Relaxed structures: NiAuTe4

In NiAuTe4, one Au atom in 4 was replaced by Al or As. All runs used one cell of 24 atoms, in which the atoms and the lattice relaxed.

Al substituting for Au in NiAuTe4 (P2/m), 1 in 4, relaxed in r2SCAN:
{"group": "C2/m", "cell": {"a": 10.654, "b": 15.935, "c": 8.874, "beta": 126.39}, "sites": [["Al", "2d", 0, 0.5, 0.5], ["Au", "2c", 0, 0, 0.5], ["Au", "4h", 0, 0.2495, 0.5], ["Ni", "8j", 0.2483, 0.3755, 0.989], ["Te", "4i", 0.0424, 0.5, 0.8411], ["Te", "4i", 0.0528, 0, 0.8808], ["Te", "8j", 0.0511, 0.251, 0.8743], ["Te", "8j", 0.2159, 0.1235, 0.6929], ["Te", "8j", 0.2189, 0.3736, 0.6761]]}

Al substituting for Au in NiAuTe4 (P2/m), 1 in 4, relaxed in PBEsol:
{"group": "C2/m", "cell": {"a": 10.283, "b": 15.826, "c": 8.638, "beta": 126.07}, "sites": [["Al", "2d", 0, 0.5, 0.5], ["Au", "2c", 0, 0, 0.5], ["Au", "4h", 0, 0.2508, 0.5], ["Ni", "8j", 0.2479, 0.3756, 0.9939], ["Te", "4i", 0.0373, 0.5, 0.8406], ["Te", "4i", 0.049, 0, 0.8633], ["Te", "8j", 0.0485, 0.2511, 0.8593], ["Te", "8j", 0.2302, 0.1246, 0.6937], ["Te", "8j", 0.2314, 0.3756, 0.6854]]}

As substituting for Au in NiAuTe4 (P2/m), 1 in 4, relaxed in r2SCAN:
{"group": "C2/m", "cell": {"a": 10.568, "b": 15.953, "c": 8.826, "beta": 125.32}, "sites": [["As", "2d", 0, 0.5, 0.5], ["Au", "2c", 0, 0, 0.5], ["Au", "4h", 0, 0.2515, 0.5], ["Ni", "8j", 0.2491, 0.3753, 0.9942], ["Te", "4i", 0.0434, 0.5, 0.8603], ["Te", "4i", 0.0523, 0, 0.8796], ["Te", "8j", 0.0493, 0.2504, 0.8743], ["Te", "8j", 0.2146, 0.1248, 0.6883], ["Te", "8j", 0.2261, 0.3715, 0.6861]]}

As substituting for Au in NiAuTe4 (P2/m), 1 in 4, relaxed in PBEsol:
{"group": "C2/m", "cell": {"a": 10.271, "b": 15.812, "c": 8.617, "beta": 125.32}, "sites": [["As", "2c", 0, 0, 0.5], ["Au", "2d", 0, 0.5, 0.5], ["Au", "4h", 0, 0.2478, 0.5], ["Ni", "8j", 0.2488, 0.1245, 0.997], ["Te", "4i", 0.0414, 0, 0.8569], ["Te", "4i", 0.0483, 0.5, 0.8617], ["Te", "8j", 0.0471, 0.2493, 0.8607], ["Te", "8j", 0.2279, 0.3744, 0.69], ["Te", "8j", 0.2363, 0.1267, 0.6917]]}
